Relaxed surfaces of Nd2Ge2O7 (Fd-3m)

Miller indices refer to the conventional cell with roughly a = 10.1 Å. A slab's termination, or an adsorbate's site, needn't be the most stable one. Unless it was free, the lattice is the bulk crystal's, which may come from another functional.

A (331) slab (20 Ge, 20 Nd and 70 O atoms), relaxed in r2SCAN with the first 43 atoms held:
110
Lattice="7.1872 0 0 3.5936 15.6642 0 0 0 27.668" pbc="T T F"
O 3.217 2.56 11.991
O 7.564 2.56 11.991
O 5.39 8.351 12.085
O 1.797 7.832 12.207
O 3.217 13.104 12.424
O 7.564 13.104 12.424
Nd 3.594 6.595 12.499
Nd 7.187 6.595 12.499
Nd 5.39 14.428 12.499
Ge 8.984 14.428 12.499
O 3.97 0.086 12.574
O 6.811 0.086 12.574
O 5.39 5.359 12.79
O 1.797 4.84 12.913
O 3.97 10.631 13.007
O 6.811 10.631 13.007
O 5.39 2.367 13.495
Ge 3.594 1.649 13.665
Ge 7.187 1.649 13.665
Ge 5.39 9.481 13.665
Nd 8.984 9.481 13.665
O 1.797 0.931 13.834
O 3.97 8.331 14.323
O 6.811 8.331 14.323
O 8.984 14.122 14.417
O 5.39 13.603 14.539
O 3.217 3.211 14.756
O 7.564 3.211 14.756
Ge 1.797 4.534 14.831
Nd 5.39 4.534 14.831
Nd 3.594 12.366 14.831
Nd 7.187 12.366 14.831
O 3.217 5.857 14.906
O 7.564 5.857 14.906
O 8.984 11.13 15.122
O 5.39 10.611 15.244
O 3.97 0.738 15.338
O 6.811 0.738 15.338
O 8.984 8.138 15.827
Ge 3.594 7.42 15.997
Ge 7.187 7.42 15.997
Nd 5.39 15.252 15.997
Ge 8.984 15.252 15.997
O 3.222 2.063 7.685
O 7.559 2.063 7.685
Nd 5.39 3.302 7.681
O 3.184 4.547 7.944
O 7.596 4.547 7.944
Ge 1.797 3.132 8.091
O 7.565 14.45 8.415
O 10.403 14.45 8.415
Nd 5.39 13.232 9.006
O 5.39 5.226 9.057
O 1.797 6.588 9.107
Ge 3.495 5.753 9.245
Ge 7.286 5.753 9.245
Ge 8.984 13.61 9.272
O 5.39 2.169 9.58
Nd 3.593 0.716 9.702
Nd 7.188 0.716 9.702
O 3.165 12.366 9.753
O 7.616 12.366 9.753
O 1.797 2.662 9.852
O 4 7.434 9.917
O 6.781 7.434 9.917
Nd 8.984 8.811 10.044
O 5.39 15.072 10.241
O 3.986 9.91 10.254
O 6.795 9.91 10.254
Ge 5.39 8.744 10.36
O 8.984 14.814 10.638
O 3.263 4.856 10.779
O 7.518 4.856 10.779
O 5.39 12.206 11.146
Nd 5.39 3.523 11.422
Ge 3.57 11.525 11.35
Ge 7.211 11.525 11.35
Ge 1.797 3.622 11.485
O 8.984 10.758 11.533
O 5.39 6.733 16.113
O 3.275 14.063 16.611
O 7.506 14.063 16.611
O 1.797 4.212 16.671
O 5.39 3.667 16.881
O 3.92 8.98 17.007
O 6.861 8.98 17.007
Nd 3.554 2.407 17.244
Nd 7.227 2.407 17.244
Ge 5.39 10.089 17.206
O 3.909 11.541 17.237
O 6.872 11.541 17.237
Nd 8.984 10.169 17.294
O 5.39 0.636 17.489
O 1.797 1.066 17.629
O 3.263 6.56 17.605
O 7.517 6.56 17.605
Ge 3.596 13.071 18.055
Ge 7.185 13.071 18.055
Ge 1.797 5.257 18.361
O 5.39 13.633 18.388
Nd 5.39 5.295 18.473
O 8.984 12.756 18.615
O 3.269 4.207 18.803
O 7.511 4.207 18.803
O 5.39 9.794 18.968
Nd 3.579 8.085 19.414
Nd 7.202 8.085 19.414
O 8.984 9.517 19.398
O 1.797 6.519 19.719
O 5.39 6.929 20.063

A (411) slab (36 Ge, 36 Nd and 126 O atoms), relaxed in r2SCAN:
198
Lattice="7.1872 0 0 0 30.4928 0 0 0 26.3008" pbc="T T F"
O 1.716 20.583 7.445
O 1.109 9.814 7.587
O 0.184 5.75 7.935
O 6.653 13.035 7.912
O 2.237 12.594 8.001
Nd 4.238 1.708 8.118
O 1.293 15.237 8.157
O 4.885 4.753 8.335
Nd 6.057 10.707 8.352
Nd 1.877 25.608 8.385
O 6.882 29.564 8.445
O 4.093 29.89 8.415
O 3.161 7.007 8.54
Ge 2.073 10.908 8.539
O 2.147 1.415 8.642
O 4.122 15.857 8.604
O 3.796 23.241 8.566
Ge 5.4 26.277 8.628
Ge 0.946 13.578 8.696
Nd 3.416 21.05 8.706
O 6.847 22.807 8.685
Nd 0.879 7.697 8.873
O 3.676 10.409 8.941
O 6.02 8.645 8.951
Ge 2.476 16.192 9.036
Nd 0.158 20.494 8.965
Ge 6.524 4.892 9.138
Ge 3.524 5.437 9.223
O 2.72 17.946 9.22
Nd 5.155 13.997 9.441
O 6.878 25.486 9.398
Nd 1.799 29.8 9.41
O 3.953 25.577 9.559
Ge 5.488 29.656 9.63
O 0.14 18.134 9.73
O 5.166 19.99 9.688
O 1.844 27.403 9.706
O 5.57 1.011 9.787
O 6.767 3.281 9.772
O 2.004 4.786 9.778
O 0.769 11.034 9.786
O 1.764 24.018 9.81
O 5.413 27.701 9.783
O 4.035 3.008 9.999
Nd 4.18 8.383 10.235
Nd 5.099 17.731 10.178
Ge 7.154 23.633 10.26
Ge 3.627 23.754 10.307
O 0.389 13.597 10.41
O 3.363 13.212 10.522
Nd 1.745 2.552 10.604
O 6.758 5.919 10.649
O 5.583 11.824 10.596
O 1.873 19.964 10.604
O 1.973 16.022 10.746
O 4.122 5.993 10.831
Ge 1.671 18.134 10.816
O 5.392 23.522 10.926
Ge 5.455 2.426 11.007
O 1.912 8.077 11.031
O 5.439 15.607 11.046
O 0.363 21.955 11.01
O 3.246 22.039 10.951
O 4.076 29.535 11.008
O 6.908 29.517 10.984
Nd 0.09 27.166 11.345
Ge 0.137 11.763 11.399
Nd 3.57 27.231 11.363
Ge 3.805 11.831 11.548
O 1.898 0.205 11.787
O 6.911 1.752 11.945
O 3.286 17.938 11.897
Nd 5.392 21.024 11.871
O 0.349 24.646 11.866
O 3.245 24.68 11.885
Nd 1.791 5.979 11.954
O 4.056 10.087 12.019
Ge 1.828 21.24 11.992
O 4.105 1.693 12.133
Ge 5.528 5.887 12.103
O 5.454 7.798 12.09
O 1.93 11.599 12.135
O 5.523 3.933 12.226
O 6.98 10.12 12.151
O 0.589 17.746 12.216
Nd 0.122 15.369 12.332
Nd 3.683 15.337 12.513
O 1.849 3.784 12.587
O 5.425 26.773 12.572
Ge 3.672 30.448 12.635
Ge 0.087 30.46 12.56
O 6.934 12.844 12.911
O 4.114 12.866 12.986
O 5.483 18.926 12.952
O 0.468 20.408 13.014
O 3.239 20.438 12.993
O 1.815 26.489 13.021
Nd 1.827 9.317 13.15
Ge 5.638 9.317 13.15
Ge 1.789 24.564 13.15
Nd 5.406 24.564 13.15
O 4.114 5.768 13.314
O 1.815 22.638 13.28
O 0.468 28.719 13.286
O 3.239 28.689 13.308
O 5.483 30.201 13.348
O 6.934 5.791 13.39
O 1.849 14.85 13.714
Ge 0.087 18.667 13.74
Ge 3.672 18.679 13.665
O 5.425 22.354 13.729
Nd 3.683 3.297 13.788
Nd 0.122 3.265 13.969
O 0.589 0.889 14.085
O 6.98 8.515 14.149
O 5.523 14.701 14.074
O 1.93 7.035 14.166
O 5.454 10.837 14.211
Ge 5.528 12.747 14.198
O 4.105 16.941 14.167
O 4.056 8.547 14.282
Nd 1.791 12.655 14.347
Ge 1.828 27.887 14.309
O 3.286 0.697 14.404
O 6.911 16.882 14.355
O 3.245 24.447 14.416
O 0.349 24.481 14.435
Nd 5.392 28.104 14.43
O 1.898 18.43 14.514
Ge 3.805 6.803 14.752
Ge 0.137 6.872 14.901
Nd 3.57 21.896 14.938
Nd 0.09 21.961 14.956
O 5.439 3.028 15.254
O 1.912 10.557 15.27
Ge 5.455 16.208 15.294
O 4.076 19.592 15.293
O 6.908 19.61 15.316
O 0.363 27.172 15.291
O 5.392 25.605 15.375
O 3.246 27.088 15.35
Ge 1.671 0.5 15.485
O 4.122 12.642 15.47
O 1.973 2.613 15.555
O 5.583 6.81 15.704
O 6.758 12.716 15.652
Nd 1.745 16.083 15.697
O 1.873 29.163 15.697
O 3.363 5.422 15.779
O 0.389 5.038 15.891
Ge 3.627 25.373 15.994
Ge 7.154 25.495 16.041
Nd 5.099 0.903 16.123
Nd 4.18 10.252 16.066
O 4.035 15.626 16.302
O 0.769 7.601 16.515
O 2.004 13.848 16.523
O 6.767 15.354 16.529
O 5.57 17.624 16.514
O 5.413 21.426 16.518
O 1.764 25.109 16.491
O 0.14 0.5 16.571
O 1.844 21.724 16.595
O 5.166 29.137 16.613
Ge 5.488 19.471 16.671
O 3.953 23.55 16.742
Nd 5.155 4.637 16.86
Nd 1.799 19.327 16.891
O 6.878 23.642 16.903
O 2.72 0.688 17.08
Ge 3.524 13.197 17.077
Ge 6.524 13.742 17.163
Ge 2.476 2.442 17.265
O 6.02 9.99 17.349
Nd 0.158 28.633 17.336
O 3.676 8.226 17.36
Nd 0.879 10.938 17.428
Ge 0.946 5.057 17.605
O 6.847 26.32 17.616
Nd 3.416 28.078 17.595
O 4.122 2.778 17.696
O 2.147 17.22 17.659
Ge 5.4 22.85 17.673
O 3.796 25.886 17.735
Ge 2.073 7.726 17.762
O 3.161 11.627 17.761
Nd 6.057 7.927 17.948
O 4.093 19.237 17.886
O 6.882 19.563 17.856
Nd 1.877 23.52 17.915
O 4.885 13.882 17.965
O 1.293 3.398 18.143
Nd 4.238 16.926 18.182
O 2.237 6.041 18.3
O 6.653 5.599 18.388
O 0.184 12.885 18.366
O 1.109 8.82 18.714
O 1.716 28.545 18.856

A (331) slab (20 Ge, 20 Nd and 70 O atoms), relaxed in r2SCAN with the first 44 atoms held:
110
Lattice="7.1872 0 0 3.5936 15.6642 0 0 0 27.0851" pbc="T T F"
O 1.797 6.489 11.502
Ge 3.594 5.771 11.671
Ge 7.187 5.771 11.671
Nd 5.39 13.603 11.671
Ge 8.984 13.603 11.671
O 5.39 5.053 11.841
O 3.217 12.453 12.33
O 7.564 12.453 12.33
O 1.797 2.58 12.424
O 5.39 2.061 12.546
Nd 3.594 0.824 12.837
Nd 7.187 0.824 12.837
O 3.97 7.333 12.762
O 6.811 7.333 12.762
Ge 5.39 8.657 12.837
Nd 8.984 8.657 12.837
O 3.97 9.98 12.913
O 6.811 9.98 12.913
O 5.39 15.252 13.129
O 3.217 4.86 13.345
O 7.564 4.86 13.345
O 8.984 14.733 13.251
O 5.39 12.26 13.834
Ge 1.797 3.71 14.003
Nd 5.39 3.71 14.003
Ge 3.594 11.542 14.003
Ge 7.187 11.542 14.003
O 8.984 10.824 14.173
O 3.217 2.56 14.661
O 7.564 2.56 14.661
O 5.39 8.351 14.756
O 1.797 7.832 14.878
O 3.217 13.104 15.094
O 7.564 13.104 15.094
O 3.97 0.086 15.244
O 6.811 0.086 15.244
Nd 3.594 6.595 15.169
Nd 7.187 6.595 15.169
Nd 5.39 14.428 15.169
Ge 8.984 14.428 15.169
O 5.39 5.359 15.461
O 1.797 4.84 15.583
O 3.97 10.631 15.677
O 6.811 10.631 15.677
O 1.797 6.203 7.607
O 5.39 6.582 7.942
O 3.229 11.966 8.015
O 7.552 11.966 8.015
Nd 5.39 13.179 7.972
O 5.39 3.633 8.22
Nd 3.59 4.999 8.272
Nd 7.191 4.999 8.272
O 7.572 14.439 8.263
O 10.396 14.439 8.263
Ge 8.984 13.015 8.374
O 1.797 3.355 8.668
O 3.94 8.876 8.821
O 6.84 8.876 8.821
Nd 1.797 7.816 9.18
Ge 5.39 7.817 9.321
O 5.39 0.716 9.459
O 5.39 15.08 9.459
Ge 7.286 15.649 9.56
Ge 10.682 15.649 9.56
O 5.39 12.168 9.924
O 3.941 6.611 10.055
O 6.84 6.611 10.055
Nd 3.631 10.701 10.213
Nd 7.15 10.701 10.213
O 8.984 12.595 10.15
Nd 5.39 2.906 10.341
O 0.386 1.56 10.401
O 3.207 1.56 10.401
Ge 1.797 2.962 10.441
O 3.253 4.184 10.643
O 7.528 4.184 10.643
O 8.984 9.539 10.738
O 5.39 8.977 10.965
O 7.537 14.74 11.116
O 10.431 14.74 11.116
O 5.39 2.423 16.162
Ge 3.609 1.611 16.319
Ge 7.172 1.611 16.319
Ge 5.39 9.667 16.296
Nd 8.984 9.667 16.313
O 1.797 0.961 16.522
O 3.871 8.315 17.01
O 6.91 8.315 17.01
O 8.984 14.055 16.971
Ge 1.797 4.337 17.264
O 3.201 3.216 17.417
O 7.58 3.216 17.417
O 5.39 13.81 17.365
Nd 5.39 4.279 17.585
O 3.223 5.665 17.688
O 7.558 5.665 17.688
Nd 3.584 12.41 17.655
Nd 7.196 12.41 17.655
O 5.39 10.725 17.812
O 4.026 0.783 17.923
O 6.755 0.783 17.923
O 8.984 11.12 17.991
Ge 3.563 7.286 18.432
Ge 7.218 7.286 18.432
Ge 8.984 15.165 18.405
Nd 5.39 15.547 18.674
O 5.39 6.818 18.93
O 1.797 7.755 18.918
O 7.546 14.296 19.186
O 10.422 14.296 19.186

A (110) slab (12 Ge, 12 Nd and 42 O atoms), relaxed in r2SCAN with the first 22 atoms held:
66
Lattice="7.1872 0 0 0 10.1643 0 0 0 24.8807" pbc="T T F"
O 0.377 3.812 11.354
O 3.217 3.812 11.354
O 3.97 6.353 11.354
O 6.811 6.353 11.354
Ge 1.797 2.541 11.73
Nd 5.39 2.541 11.73
Nd 1.797 7.623 11.73
Ge 5.39 7.623 11.73
O 0.377 1.271 12.107
O 3.217 1.271 12.107
O 3.97 8.894 12.107
O 6.811 8.894 12.107
Ge 0 0 13.527
Ge 3.594 0 13.527
O 5.39 0.738 13.527
O 1.797 3.279 13.527
O 5.39 3.812 13.527
Nd 0 5.082 13.527
Nd 3.594 5.082 13.527
O 1.797 6.353 13.527
O 5.39 6.885 13.527
O 1.797 9.426 13.527
O 0.382 1.573 7.78
O 3.212 1.573 7.78
O 3.976 8.592 7.78
O 6.805 8.592 7.78
Nd 5.39 2.887 8.057
Nd 1.797 7.278 8.057
Ge 1.797 2.578 8.409
Ge 5.39 7.587 8.409
O 0.436 3.879 8.587
O 3.157 3.879 8.587
O 4.03 6.285 8.587
O 6.751 6.285 8.587
Nd 0 0 9.552
Nd 3.594 0 9.552
O 5.39 1.42 9.704
O 1.797 8.745 9.704
Ge 0 5.082 9.943
Ge 3.594 5.082 9.943
O 1.797 1.747 10.032
O 5.39 4.316 9.968
O 1.797 5.848 9.968
O 5.39 8.418 10.032
O 0.335 1.241 14.928
O 3.259 1.241 14.928
O 3.929 8.923 14.928
O 6.852 8.923 14.928
Ge 1.797 2.377 15.294
Ge 5.39 7.787 15.294
Nd 5.39 2.427 15.388
Nd 1.797 7.737 15.388
O 0.311 3.747 15.681
O 3.283 3.747 15.681
O 3.904 6.417 15.681
O 6.877 6.417 15.681
Ge 0 5.082 16.821
Ge 3.594 5.082 16.821
O 1.797 1.684 16.978
O 5.39 8.48 16.978
Nd 0 0 17.06
Nd 3.594 0 17.06
O 5.39 4.635 17.292
O 1.797 5.53 17.292
O 5.39 1.333 17.352
O 1.797 8.831 17.352

A (111) slab (8 Ge, 8 Nd and 28 O atoms), relaxed in r2SCAN with the first 18 atoms held:
44
Lattice="7.1872 0 0 -3.5936 6.2243 0 0 0 25.7896" pbc="T T F"
O 1.797 0.602 11.309
O -0.377 4.367 11.309
O 3.97 4.367 11.309
Ge 0 0 11.735
Ge 3.594 0 11.735
Ge -1.797 3.112 11.735
Nd 1.797 3.112 11.735
O -0.377 1.857 12.161
O 3.97 1.857 12.161
O 1.797 5.622 12.161
O -1.797 3.547 13.628
O -3.217 6.007 13.628
O -0.377 6.007 13.628
O 1.797 3.112 13.936
Nd 0 2.075 14.669
Nd 3.594 2.075 14.669
Ge -1.797 5.187 14.669
Nd 1.797 5.187 14.669
O -1.797 5.187 7.816
O -0.343 1.877 7.984
O 3.937 1.877 7.984
O 1.797 5.583 7.984
Nd 1.797 0.997 8.713
Nd -0.035 4.17 8.713
Nd 3.629 4.17 8.713
Ge 5.39 1.037 8.81
O 1.797 3.112 9.557
O 3.951 0.207 9.948
O 6.829 0.207 9.948
O 5.39 2.699 9.948
O 1.797 0.612 15.715
O 5.39 1.037 15.747
O -0.368 4.362 15.715
O 3.962 4.362 15.715
Ge 1.797 0.936 17.514
O 0.388 2.299 17.469
O 3.205 2.299 17.469
Ge -0.087 4.2 17.514
Ge 3.681 4.2 17.514
O 1.797 4.738 17.469
Nd 5.39 1.037 17.933
O -1.797 3.56 18.053
O -3.206 6.001 18.053
O -0.388 6.001 18.053
